Relaxed surfaces of Os3Sn4O14 (Cmmm)

Miller indices refer to the conventional cell with roughly a = 45.9 Å, b = 6.5 Å, c = 3.2 Å. A slab's termination, or an adsorbate's site, needn't be the most stable one. Unless it was free, the lattice is the bulk crystal's, which may come from another functional.

A (100) slab with OH added as an adsorbate (HO57Os12Sn16), relaxed in RPBE with the first 72 atoms held:
86
Lattice="6.4808 0 0 0 6.683 0 0 0 37.0617" pbc="T T F"
O 0 0 5.83
O 3.24 0 5.83
Sn 1.62 0 7.019
Sn 4.861 0 7.019
O 1.62 2.1 7.103
O 4.861 2.1 7.103
O 1.62 4.583 7.103
O 4.861 4.583 7.103
Sn 0 3.342 7.414
Sn 3.24 3.342 7.414
O 0 0 8.537
O 3.24 0 8.537
O 0 3.342 9.446
O 3.24 3.342 9.446
Sn 0 0 10.604
Sn 3.24 0 10.604
O 1.62 1.303 10.74
O 4.861 1.303 10.74
O 1.62 5.38 10.74
O 4.861 5.38 10.74
Sn 1.62 3.342 10.807
Sn 4.861 3.342 10.807
O 0 3.342 12.118
O 3.24 3.342 12.118
O 0 0 12.854
O 3.24 0 12.854
Os 1.62 0 14.051
Os 4.861 0 14.051
O 1.62 2.053 14.098
O 4.861 2.053 14.098
Os 0 3.342 14.138
Os 3.24 3.342 14.138
O 1.62 4.63 14.098
O 4.861 4.63 14.098
O 0 0 15.295
O 3.24 0 15.295
O 0 3.342 16.065
O 3.24 3.342 16.065
Os 0 0 17.281
Os 3.24 0 17.281
O 1.62 1.279 17.281
O 4.861 1.279 17.281
Os 1.62 3.342 17.281
Os 4.861 3.342 17.281
O 1.62 5.404 17.281
O 4.861 5.404 17.281
O 0 3.342 18.497
O 3.24 3.342 18.497
O 0 0 19.266
O 3.24 0 19.266
Os 0 3.342 20.424
Os 3.24 3.342 20.424
Os 1.62 0 20.511
Os 4.861 0 20.511
O 1.62 2.053 20.464
O 4.861 2.053 20.464
O 1.62 4.63 20.464
O 4.861 4.63 20.464
O 0 0 21.708
O 3.24 0 21.708
O 0 3.342 22.443
O 3.24 3.342 22.443
O 1.62 1.303 23.822
O 4.861 1.303 23.822
Sn 1.62 3.342 23.755
Sn 4.861 3.342 23.755
O 1.62 5.38 23.822
O 4.861 5.38 23.822
Sn 0 0 23.957
Sn 3.24 0 23.957
O 0 3.342 25.115
O 3.24 3.342 25.115
O 0 6.644 25.989
O 3.24 6.611 25.982
Sn 3.24 3.353 27.132
O 1.674 2.056 27.235
O 4.806 2.056 27.234
O 1.64 4.594 27.403
O 4.841 4.593 27.403
Sn 0 3.29 27.458
Sn 1.626 6.674 27.479
Sn 4.855 6.674 27.479
O 3.24 0.032 28.697
O 0 0.109 28.673
O 6.478 3.166 29.476
H 0.001 2.218 29.717

A (100) slab with H2O added as an adsorbate (H2O57Os12Sn16), relaxed in RPBE with the first 72 atoms held:
87
Lattice="6.4808 0 0 0 6.683 0 0 0 37.0617" pbc="T T F"
O 0 0 5.83
O 3.24 0 5.83
Sn 1.62 0 7.019
Sn 4.861 0 7.019
O 1.62 2.1 7.103
O 4.861 2.1 7.103
O 1.62 4.583 7.103
O 4.861 4.583 7.103
Sn 0 3.342 7.414
Sn 3.24 3.342 7.414
O 0 0 8.537
O 3.24 0 8.537
O 0 3.342 9.446
O 3.24 3.342 9.446
Sn 0 0 10.604
Sn 3.24 0 10.604
O 1.62 1.303 10.74
O 4.861 1.303 10.74
O 1.62 5.38 10.74
O 4.861 5.38 10.74
Sn 1.62 3.342 10.807
Sn 4.861 3.342 10.807
O 0 3.342 12.118
O 3.24 3.342 12.118
O 0 0 12.854
O 3.24 0 12.854
Os 1.62 0 14.051
Os 4.861 0 14.051
O 1.62 2.053 14.098
O 4.861 2.053 14.098
Os 0 3.342 14.138
Os 3.24 3.342 14.138
O 1.62 4.63 14.098
O 4.861 4.63 14.098
O 0 0 15.295
O 3.24 0 15.295
O 0 3.342 16.065
O 3.24 3.342 16.065
Os 0 0 17.281
Os 3.24 0 17.281
O 1.62 1.279 17.281
O 4.861 1.279 17.281
Os 1.62 3.342 17.281
Os 4.861 3.342 17.281
O 1.62 5.404 17.281
O 4.861 5.404 17.281
O 0 3.342 18.497
O 3.24 3.342 18.497
O 0 0 19.266
O 3.24 0 19.266
Os 0 3.342 20.424
Os 3.24 3.342 20.424
Os 1.62 0 20.511
Os 4.861 0 20.511
O 1.62 2.053 20.464
O 4.861 2.053 20.464
O 1.62 4.63 20.464
O 4.861 4.63 20.464
O 0 0 21.708
O 3.24 0 21.708
O 0 3.342 22.443
O 3.24 3.342 22.443
O 1.62 1.303 23.822
O 4.861 1.303 23.822
Sn 1.62 3.342 23.755
Sn 4.861 3.342 23.755
O 1.62 5.38 23.822
O 4.861 5.38 23.822
Sn 0 0 23.957
Sn 3.24 0 23.957
O 0 3.342 25.115
O 3.24 3.342 25.115
O 0.003 0 26.035
O 3.239 0 26.023
Sn 3.241 3.342 27.12
Sn 6.475 3.342 27.201
O 1.633 2.094 27.443
O 4.845 2.087 27.395
O 1.633 4.589 27.443
O 4.845 4.596 27.395
Sn 1.632 0 27.504
Sn 4.86 0 27.532
O 0.015 0 28.746
O 3.238 0 28.738
O 6.369 3.342 29.589
H 0.34 2.551 29.939
H 0.34 4.132 29.939
